Relaxed structures: Cs2AgGaF6

In Cs2AgGaF6, every Ga atom was replaced by Al, Sc or In. Each began in the structure of Cs2AgGaF6, and the atoms and the lattice relaxed within its symmetry.

Cs2AgAlF6 (Fm-3m), relaxed in PBEsol (VASP):
{"group": "Fm-3m", "cell": {"a": 8.645}, "sites": [["Ag", "4b", 0, 0, 0.5], ["Al", "4a", 0, 0, 0], ["Cs", "8c", 0.25, 0.25, 0.25], ["F", "24e", 0, 0, 0.2125]]}

Cs2AgAlF6 (Fm-3m), relaxed in PBE (SIESTA):
{"group": "Fm-3m", "cell": {"a": 8.829}, "sites": [["Ag", "4b", 0, 0, 0.5], ["Al", "4a", 0, 0, 0], ["Cs", "8c", 0.25, 0.25, 0.25], ["F", "24e", 0, 0, 0.2117]]}

Cs2AgScF6 (Fm-3m), relaxed in PBE (SIESTA):
{"group": "Fm-3m", "cell": {"a": 9.111}, "sites": [["Ag", "4b", 0, 0, 0.5], ["Cs", "8c", 0.25, 0.25, 0.25], ["F", "24e", 0, 0, 0.2242], ["Sc", "4a", 0, 0, 0]]}

Cs2AgScF6 (Fm-3m), held on the lattice of Cs2AgGaF6, relaxed in PBEsol (VASP):
{"group": "Fm-3m", "cell": {"a": 8.752}, "sites": [["Ag", "4b", 0, 0, 0.5], ["Cs", "8c", 0.25, 0.25, 0.25], ["F", "24e", 0, 0, 0.2289], ["Sc", "4a", 0, 0, 0]]}

Cs2AgScF6 (Fm-3m), held on the lattice of Cs2AgGaF6, relaxed in PBE (SIESTA):
{"group": "Fm-3m", "cell": {"a": 8.959}, "sites": [["Ag", "4b", 0, 0, 0.5], ["Cs", "8c", 0.25, 0.25, 0.25], ["F", "24e", 0, 0, 0.2263], ["Sc", "4a", 0, 0, 0]]}
